Relaxed structures: Fm-3m TbN(100) on P42/mnm TiO2(100)

6 cells of TbN(100) on 5 of TiO2(100), with [01-3] along [012]; the film is strained by −1.6% and −4.9% in the plane and +1.6% along its normal. The learned potential PET-MAD placed the film on the substrate, for up to three pairs of terminations. DFT then relaxed up to 6 Å on each side of the interface, with the rest of the substrate held and the rest of the film rigid, and the same atoms of each slab alone.

The interface (54 N, 80 O, 54 Tb and 40 Ti atoms), relaxed in r2SCAN+rVV10:
228
Lattice="-5.9148 4.5875 0 -2.9574 -9.175 0 0 0 53.76" pbc="T T F"
O -2.959 -7.46 6.731
O -5.917 -2.873 6.731
O -2.959 -2.873 6.731
O -5.917 1.715 6.731
O -2.959 1.715 6.731
Ti -4.44 -6.964 7.706
Ti -7.397 -2.377 7.706
Ti -4.44 -2.376 7.706
Ti -1.482 -2.377 7.706
Ti -4.44 2.211 7.706
O -5.912 -5.762 8.488
O -2.955 -5.762 8.488
O -5.912 -1.175 8.488
O -2.955 -1.175 8.488
O -5.912 3.413 8.488
O -7.393 -3.583 9.075
O -4.435 -3.583 9.075
O -1.478 -3.583 9.075
O -4.435 1.005 9.075
O -1.478 1.005 9.075
Ti -5.925 -4.62 9.948
Ti -2.967 -4.62 9.948
Ti -5.925 -0.033 9.948
Ti -2.967 -0.033 9.948
Ti -5.925 4.555 9.948
O -7.394 -5.435 10.843
O -4.437 -5.435 10.843
O -7.394 -0.848 10.843
O -4.437 -0.848 10.843
O -1.479 -0.848 10.843
O -2.957 -7.725 11.357
O -5.914 -3.138 11.357
O -2.957 -3.138 11.357
O -5.914 1.45 11.357
O -2.957 1.45 11.357
Ti -4.436 -6.881 12.262
Ti -7.394 -2.294 12.262
Ti -4.436 -2.294 12.262
Ti -1.479 -2.294 12.262
Ti -4.436 2.294 12.262
O -5.915 -5.983 13.16
O -2.957 -5.983 13.16
O -5.915 -1.396 13.16
O -2.957 -1.396 13.16
O -5.915 3.192 13.16
O -7.393 -3.69 13.657
O -4.436 -3.689 13.657
O -1.479 -3.689 13.657
O -4.436 0.898 13.657
O -1.479 0.898 13.657
Ti -5.915 -4.588 14.555
Ti -2.957 -4.588 14.555
Ti -5.915 0 14.555
Ti -2.957 0 14.555
Ti 0 0 14.555
O -7.393 -5.485 15.453
O -4.436 -5.485 15.453
O -7.393 -0.898 15.453
O -4.436 -0.898 15.453
O -1.479 -0.898 15.453
O -2.957 -7.779 15.951
O -5.915 -3.192 15.951
O -2.957 -3.192 15.951
O -5.915 1.396 15.951
O -2.957 1.396 15.951
Ti -4.436 -6.881 16.849
Ti -7.394 -2.294 16.849
Ti -4.436 -2.294 16.849
Ti -1.479 -2.294 16.849
Ti -4.436 2.294 16.849
O -5.915 -5.983 17.747
O -2.957 -5.983 17.747
O -5.915 -1.396 17.747
O -2.957 -1.396 17.747
O -5.915 3.192 17.747
O -7.393 -3.69 18.245
O -4.436 -3.689 18.245
O -1.479 -3.689 18.245
O -4.436 0.898 18.245
O -1.479 0.898 18.245
Ti -5.915 -4.588 19.143
Ti -2.957 -4.588 19.143
Ti -5.915 0 19.143
Ti -2.957 0 19.143
Ti 0 0 19.143
O -7.393 -5.459 20.041
O -4.431 -5.461 20.065
O -7.389 -0.873 20.061
O -4.433 -0.87 20.098
O -1.492 -0.875 20.075
O -2.959 -7.758 20.581
O -5.885 -3.172 20.59
O -2.973 -3.192 20.616
O -5.95 1.417 20.554
O -2.931 1.423 20.552
Ti -4.428 -6.869 21.401
Ti -7.369 -2.289 21.425
Ti -1.503 -2.301 21.449
Ti -4.45 2.255 21.388
Ti -4.432 -2.279 21.477
O -5.944 -5.89 22.322
O -5.897 3.286 22.322
O -2.947 -5.87 22.367
O -5.9 -1.29 22.422
O -2.965 -1.306 22.434
O -4.431 1.057 22.825
O -7.37 -3.506 22.864
O -1.466 -3.503 22.963
O -1.489 1.132 22.959
O -4.446 -3.517 23.056
Ti -5.906 4.578 23.581
Ti -5.928 -4.684 23.653
Ti -3.008 -4.71 23.748
Ti -5.921 0.026 23.671
Ti -2.9 -0.008 23.72
O -4.509 -5.4 24.685
O -1.388 -0.613 24.701
O -7.448 -5 24.766
O -7.381 -0.577 24.752
O -4.375 -0.199 24.861
Tb -5.891 4.06 26.921
Tb -4.438 -6.591 27.054
Tb -2.949 -2.011 27.149
Tb -7.372 -0.521 27.104
Tb -4.412 0.988 27.114
Tb -5.915 -3.577 27.215
N -6.642 -5.915 27.343
N -3.652 -4.264 27.304
N -8.147 -2.82 27.266
N -2.197 0.318 27.311
N -6.628 1.784 27.254
N -5.19 -1.341 27.374
Tb -6.655 -5.873 29.633
Tb -3.671 -4.339 29.638
N -5.912 -3.58 29.631
Tb -8.142 -2.814 29.618
N -2.93 -2.027 29.629
Tb -2.185 0.265 29.617
Tb -6.631 1.796 29.615
N -4.418 -6.607 29.676
Tb -5.167 -1.266 29.66
N -7.384 -0.51 29.697
N -4.426 1.005 29.675
N -5.904 4.075 29.726
Tb -4.423 -6.626 32.154
N -6.641 -5.861 32.154
N -3.683 -4.332 32.154
Tb -5.902 -3.568 32.154
N -8.12 -2.803 32.154
Tb -2.944 -2.038 32.154
N -5.162 -1.274 32.154
Tb -7.38 -0.509 32.154
N -2.205 0.255 32.154
Tb -4.423 1.02 32.154
N -6.641 1.785 32.154
Tb -5.902 4.078 32.154
N -4.423 -6.626 34.651
Tb -6.641 -5.861 34.651
Tb -3.683 -4.332 34.651
N -5.902 -3.568 34.651
Tb -8.12 -2.803 34.651
N -2.944 -2.038 34.651
Tb -5.162 -1.274 34.651
N -7.38 -0.509 34.651
Tb -2.205 0.255 34.651
N -4.423 1.02 34.651
Tb -6.641 1.785 34.651
N -5.902 4.078 34.651
Tb -4.423 -6.626 37.148
N -6.641 -5.861 37.148
N -3.683 -4.332 37.148
Tb -5.902 -3.568 37.148
N -8.12 -2.803 37.148
Tb -2.944 -2.038 37.148
N -5.162 -1.274 37.148
Tb -7.38 -0.509 37.148
N -2.205 0.255 37.148
Tb -4.423 1.02 37.148
N -6.641 1.785 37.148
Tb -5.902 4.078 37.148
N -4.423 -6.626 39.645
Tb -6.641 -5.861 39.645
Tb -3.683 -4.332 39.645
N -5.902 -3.568 39.645
Tb -8.12 -2.803 39.645
N -2.944 -2.038 39.645
Tb -5.162 -1.274 39.645
N -7.38 -0.509 39.645
Tb -2.205 0.255 39.645
N -4.423 1.02 39.645
Tb -6.641 1.785 39.645
N -5.902 4.078 39.645
Tb -4.423 -6.626 42.142
N -6.641 -5.861 42.142
N -3.683 -4.332 42.142
Tb -5.902 -3.568 42.142
N -8.12 -2.803 42.142
Tb -2.944 -2.038 42.142
N -5.162 -1.274 42.142
Tb -7.38 -0.509 42.142
N -2.205 0.255 42.142
Tb -4.423 1.02 42.142
N -6.641 1.785 42.142
Tb -5.902 4.078 42.142
N -4.424 -6.628 44.633
Tb -6.64 -5.862 44.62
Tb -3.682 -4.333 44.62
N -5.903 -3.57 44.633
Tb -8.118 -2.803 44.62
N -2.945 -2.04 44.633
Tb -5.161 -1.274 44.62
N -7.382 -0.511 44.633
Tb -2.204 0.255 44.62
N -4.424 1.018 44.633
Tb -6.64 1.784 44.62
N -5.903 4.076 44.633
Tb -4.423 -6.63 47.046
N -6.642 -5.866 46.991
N -3.685 -4.336 46.991
Tb -5.902 -3.572 47.046
N -8.121 -2.807 46.991
Tb -2.945 -2.042 47.046
N -5.163 -1.278 46.991
Tb -7.381 -0.513 47.046
N -2.206 0.251 46.991
Tb -4.423 1.016 47.046
N -6.642 1.78 46.991
Tb -5.902 4.074 47.046

The strained slab of Fm-3m TbN(100) alone (54 N and 54 Tb atoms), relaxed in r2SCAN+rVV10:
108
Lattice="-5.9148 4.5875 0 -2.9574 -9.175 0 0 0 33.6" pbc="T T F"
Tb -4.42 -6.614 6.872
N -6.638 -5.85 6.946
N -3.68 -4.32 6.946
Tb -5.898 -3.555 6.872
N -8.117 -2.791 6.946
Tb -2.941 -2.026 6.872
N -5.159 -1.262 6.946
Tb -7.377 -0.497 6.872
N -2.202 0.267 6.946
Tb -4.42 1.032 6.872
N -6.638 1.796 6.946
Tb -5.898 4.09 6.872
N -4.42 -6.614 9.285
Tb -6.638 -5.849 9.312
Tb -3.68 -4.32 9.312
N -5.898 -3.555 9.285
Tb -8.116 -2.791 9.312
N -2.941 -2.026 9.285
Tb -5.159 -1.262 9.312
N -7.377 -0.497 9.285
Tb -2.202 0.267 9.312
N -4.42 1.032 9.285
Tb -6.638 1.796 9.312
N -5.898 4.091 9.285
Tb -4.419 -6.613 11.807
N -6.638 -5.848 11.807
N -3.68 -4.319 11.807
Tb -5.898 -3.555 11.807
N -8.116 -2.79 11.807
Tb -2.941 -2.026 11.807
N -5.159 -1.261 11.807
Tb -7.377 -0.496 11.807
N -2.201 0.268 11.807
Tb -4.419 1.033 11.807
N -6.638 1.797 11.807
Tb -5.898 4.091 11.807
N -4.419 -6.613 14.305
Tb -6.638 -5.848 14.305
Tb -3.68 -4.319 14.305
N -5.898 -3.555 14.305
Tb -8.116 -2.79 14.305
N -2.941 -2.026 14.305
Tb -5.159 -1.261 14.305
N -7.377 -0.496 14.305
Tb -2.201 0.268 14.305
N -4.419 1.033 14.305
Tb -6.638 1.797 14.305
N -5.898 4.091 14.305
Tb -4.419 -6.613 16.802
N -6.638 -5.848 16.802
N -3.68 -4.319 16.802
Tb -5.898 -3.555 16.802
N -8.116 -2.79 16.802
Tb -2.941 -2.026 16.802
N -5.159 -1.261 16.802
Tb -7.377 -0.496 16.802
N -2.201 0.268 16.802
Tb -4.419 1.033 16.802
N -6.638 1.797 16.802
Tb -5.898 4.091 16.802
N -4.419 -6.613 19.299
Tb -6.638 -5.848 19.299
Tb -3.68 -4.319 19.299
N -5.898 -3.555 19.299
Tb -8.116 -2.79 19.299
N -2.941 -2.026 19.299
Tb -5.159 -1.261 19.299
N -7.377 -0.496 19.299
Tb -2.201 0.268 19.299
N -4.419 1.033 19.299
Tb -6.638 1.797 19.299
N -5.898 4.091 19.299
Tb -4.419 -6.613 21.796
N -6.638 -5.848 21.796
N -3.68 -4.319 21.796
Tb -5.898 -3.555 21.796
N -8.116 -2.79 21.796
Tb -2.941 -2.026 21.796
N -5.159 -1.261 21.796
Tb -7.377 -0.496 21.796
N -2.201 0.268 21.796
Tb -4.419 1.033 21.796
N -6.638 1.797 21.796
Tb -5.898 4.091 21.796
N -4.421 -6.615 24.287
Tb -6.636 -5.849 24.274
Tb -3.679 -4.32 24.274
N -5.899 -3.557 24.287
Tb -8.115 -2.79 24.274
N -2.942 -2.027 24.287
Tb -5.158 -1.261 24.274
N -7.378 -0.498 24.287
Tb -2.2 0.268 24.274
N -4.421 1.031 24.287
Tb -6.636 1.797 24.274
N -5.899 4.089 24.287
N -6.638 -5.853 26.645
N -3.681 -4.324 26.645
N -8.117 -2.794 26.645
N -5.16 -1.265 26.645
N -2.202 0.264 26.645
N -6.638 1.793 26.645
Tb -4.42 -6.617 26.7
Tb -5.899 -3.559 26.7
Tb -2.941 -2.029 26.7
Tb -7.377 -0.5 26.7
Tb -4.42 1.029 26.7
Tb -5.899 4.087 26.7
